Relaxed structures: PbHf0.75Ti0.25O3/Ba0.5Sr0.5TiO3 on PbZr0.5Ti0.5O3(001)

Each layer is strained to the substrate's lattice, and an alloy is one ordered cell. In a superlattice, the layers' middles were held while the interfaces relaxed.

Bulk PbHf0.75Ti0.25O3, strained in its (001) plane, started from a⁻a⁻c⁺ tilts (PbHf0.75Ti0.25O3), relaxed in r2SCAN:
{"group": "P-1", "cell": {"a": 5.705, "b": 5.705, "c": 8.216, "alpha": 90.08, "beta": 90.27, "gamma": 90.0}, "sites": [["Hf", "1a", 0, 0, 0], ["Hf", "1b", 0, 0, 0.5], ["Hf", "1e", 0.5, 0.5, 0], ["O", "2i", 0.0325, 0.9653, 0.2504], ["O", "2i", 0.1943, 0.3061, 0.0012], ["O", "2i", 0.2482, 0.7335, 0.5272], ["O", "2i", 0.2693, 0.2453, 0.4986], ["O", "2i", 0.3027, 0.8025, 0.973], ["O", "2i", 0.4676, 0.5321, 0.2562], ["Pb", "2i", 0.0119, 0.5056, 0.2531], ["Pb", "2i", 0.4965, 0.9942, 0.2612], ["Ti", "1h", 0.5, 0.5, 0.5]]}

Bulk PbHf0.75Ti0.25O3, strained in its (001) plane, started from a⁻a⁻c⁻ tilts (PbHf0.75Ti0.25O3), relaxed in r2SCAN:
{"group": "P-1", "cell": {"a": 5.705, "b": 5.705, "c": 8.216, "alpha": 90.1, "beta": 90.26, "gamma": 90.0}, "sites": [["Hf", "1a", 0, 0, 0], ["Hf", "1b", 0, 0, 0.5], ["Hf", "1e", 0.5, 0.5, 0], ["O", "2i", 0.0325, 0.9656, 0.2504], ["O", "2i", 0.1943, 0.306, 0.0011], ["O", "2i", 0.248, 0.7332, 0.5271], ["O", "2i", 0.2695, 0.245, 0.4987], ["O", "2i", 0.3027, 0.8024, 0.9731], ["O", "2i", 0.4675, 0.5318, 0.2562], ["Pb", "2i", 0.0119, 0.5056, 0.2531], ["Pb", "2i", 0.4965, 0.9942, 0.2612], ["Ti", "1h", 0.5, 0.5, 0.5]]}

Bulk Ba0.5Sr0.5TiO3, strained in its (001) plane, started from a⁻a⁻c⁻ tilts (Ba0.5Sr0.5TiO3), relaxed in r2SCAN:
{"group": "P2/c", "cell": {"a": 5.705, "b": 5.705, "c": 7.793, "beta": 90.0}, "sites": [["Ba", "2e", 0, 0.5, 0.25], ["O", "2e", 0, 0.0003, 0.75], ["O", "2f", 0.5, 0.4995, 0.75], ["O", "4g", 0.2539, 0.2461, 0.4998], ["O", "4g", 0.2541, 0.2459, 0.0002], ["Sr", "2f", 0.5, 0.0002, 0.75], ["Ti", "2a", 0, 0, 0], ["Ti", "2b", 0.5, 0.5, 0]]}

A superlattice of the two layers (5 Ba, 10 Hf, 72 O, 13 Pb, 6 Sr and 14 Ti atoms), relaxed in r2SCAN:
120
Lattice="5.705 0 0 0 5.705 0 -0.1248 -0.0385 48.1317" pbc="T T T"
O 4.42 1.426 0.042
Ba 2.865 0.033 1.942
O 0.061 5.652 1.94
O 2.808 2.807 1.976
Sr 0.008 2.966 1.984
Ti 0.013 0.155 3.894
O 1.383 1.402 3.92
O 4.336 1.394 3.883
Ti 2.852 2.984 3.903
O 1.439 4.206 3.92
O 4.279 4.196 3.88
O -0.006 5.663 5.847
Ba 2.858 0.028 5.86
O 2.87 2.829 5.857
Sr -0.002 2.915 5.876
Ti 0 0 7.793
O 1.404 1.449 7.792
O 4.302 1.449 7.795
Ti 2.853 2.853 7.793
O 1.403 4.256 7.791
O 4.301 4.256 7.794
O 0.002 0 9.741
Ba 2.853 0 9.741
Sr 0.001 2.853 9.741
O 2.85 2.853 9.741
Ti 0 0 11.69
O 1.404 1.449 11.691
O 4.302 1.449 11.688
Ti 2.853 2.853 11.69
O 1.403 4.256 11.691
O 4.301 4.256 11.688
O -0.002 0 13.638
Ba 2.852 0 13.638
Sr -0.001 2.852 13.638
O 2.855 2.852 13.638
O 1.429 1.5 15.588
O 4.274 1.51 15.605
Ti 2.864 2.731 15.594
O 1.379 4.307 15.577
O 4.325 4.3 15.585
Ti 0.012 5.561 15.589
O -0.011 0.01 17.532
Sr 0.074 2.789 17.512
O 2.79 2.9 17.538
Ba 2.893 5.677 17.544
O 4.273 1.503 19.417
Ti 0.154 0.007 19.48
O 1.365 1.417 19.457
Ti 3.01 2.852 19.487
O 1.332 4.278 19.528
O 4.237 4.25 19.515
Sr 0.105 2.864 21.347
Pb 3.017 0.06 21.413
O 5.553 0.104 21.404
O 2.832 2.725 21.423
O 1.725 4.577 23.333
O 4.589 3.958 23.433
Hf 0.015 -0.007 23.476
O 1.083 1.761 23.511
Hf 2.869 2.844 23.506
O 3.958 1.105 23.6
Pb 0.114 2.825 25.543
O 0.135 5.576 25.539
O 2.646 3.064 25.596
Pb 2.791 5.554 25.621
O 4.248 1.553 27.414
Hf -0.041 -0.019 27.592
O 1.453 1.477 27.574
Ti 2.848 2.795 27.623
O 4.122 4.341 27.599
O 1.408 4.262 27.807
Pb 2.795 5.57 29.53
O 5.522 0.218 29.643
Pb -0.063 2.763 29.623
O 2.962 2.767 29.592
O 1.68 4.564 31.478
Hf -0.048 -0.015 31.7
O 1.06 1.731 31.71
Hf 2.805 2.838 31.7
O 4.549 3.944 31.69
O 3.929 1.112 31.922
Pb 0.01 2.866 33.78
O 2.61 3.018 33.805
O 0.128 5.489 33.758
Pb 2.775 5.654 33.847
O 4.223 1.5 35.584
Hf -0.067 -0.021 35.808
O 1.469 1.379 35.796
Ti 2.785 2.832 35.808
O 4.102 4.285 35.82
O 1.348 4.163 36.032
Pb 2.796 0.01 37.77
O 2.961 2.646 37.811
Pb 5.56 2.797 37.836
O 5.443 0.174 37.859
O 1.609 4.526 39.688
Hf -0.089 -0.013 39.918
O 1.028 1.703 39.898
Hf 2.755 2.846 39.893
O 4.504 3.927 39.918
O 3.879 1.095 40.094
O 2.575 2.788 42.018
Pb -0.056 2.963 42.006
O 0.034 5.469 41.985
Pb 2.762 0.207 42.072
O 4.117 1.378 43.857
Hf 5.576 0.013 44.042
Ti 2.733 2.909 43.995
O 4.11 4.169 43.99
O 1.436 1.289 44.087
O 1.275 4.076 44.149
Pb 2.635 0.228 45.979
O 2.858 2.652 45.976
Pb 5.565 3.098 46.131
O 5.546 5.557 46.11
O 1.376 1.226 48.004
Hf 2.744 2.855 48.034
Ti 5.576 0.03 48.101
O 1.196 4.143 48.056
O 4.205 4.262 48.125
